Relaxed point defects in PdBe (Pm-3m)

Each is one defect in a periodic cell, named by the atoms that it adds and removes. Nearby atoms may have rearranged, and its site needn't be the most stable one. Unless it was free, the lattice is the bulk crystal's, which may come from another functional.

One Be vacancy (Be31Pd32), relaxed in r2SCAN:
63
Lattice="5.6247 -5.6247 -5.6247 5.6247 5.6247 -5.6247 5.6247 5.6247 5.6247" pbc="T T T"
Be 7.031 -1.418 -7.019
Be 7.031 1.406 -7.031
Be 9.855 1.406 -7.042
Pd 5.628 -2.815 -5.622
Pd 5.625 0.002 -5.625
Pd 8.437 0.002 -5.625
Pd 5.625 2.81 -5.625
Pd 8.437 2.81 -5.625
Pd 11.249 2.812 -5.622
Be 4.229 -4.219 -4.219
Be 4.23 -1.418 -4.219
Be 7.031 -1.417 -4.219
Be 4.219 1.406 -4.219
Be 7.031 1.406 -4.219
Be 9.843 1.406 -4.219
Be 4.23 4.23 -4.219
Be 7.031 4.229 -4.219
Be 9.832 4.23 -4.219
Be 12.656 4.219 -4.219
Pd 5.628 -2.815 -2.815
Pd 5.625 0.002 -2.812
Pd 8.437 0.002 -2.812
Pd 5.625 2.81 -2.812
Pd 8.437 2.81 -2.812
Pd 11.249 2.812 -2.815
Pd 5.628 5.628 -2.815
Pd 8.434 5.628 -2.815
Pd 11.252 5.625 -2.812
Pd 14.059 5.625 -2.812
Be 1.406 -1.395 -1.395
Be 4.219 -1.406 -1.406
Be 7.031 -1.418 -1.418
Be 1.406 1.406 -1.396
Be 4.207 1.406 -1.395
Be 7.031 1.406 -1.406
Be 9.855 1.406 -1.395
Be 4.219 4.219 -1.406
Be 7.031 4.23 -1.418
Be 9.843 4.219 -1.406
Be 7.031 7.031 -1.417
Be 9.832 7.031 -1.418
Pd 0.003 0.003 0.003
Pd 2.809 0.003 0.003
Pd 5.627 0 0
Pd 8.435 0 0
Pd 2.809 2.809 0.003
Pd 5.627 2.812 0
Pd 8.435 2.812 0
Pd 5.625 5.625 0.002
Pd 8.437 5.625 0.002
Pd 8.437 8.437 0.002
Be 4.208 1.406 1.406
Be 7.031 1.406 1.406
Be 4.207 4.207 1.406
Be 7.031 4.219 1.406
Be 7.031 7.031 1.406
Pd 2.809 2.809 2.809
Pd 5.627 2.812 2.812
Pd 8.435 2.812 2.812
Pd 5.625 5.625 2.81
Pd 8.437 5.625 2.81
Pd 8.437 8.437 2.81
Be 4.219 4.219 4.219
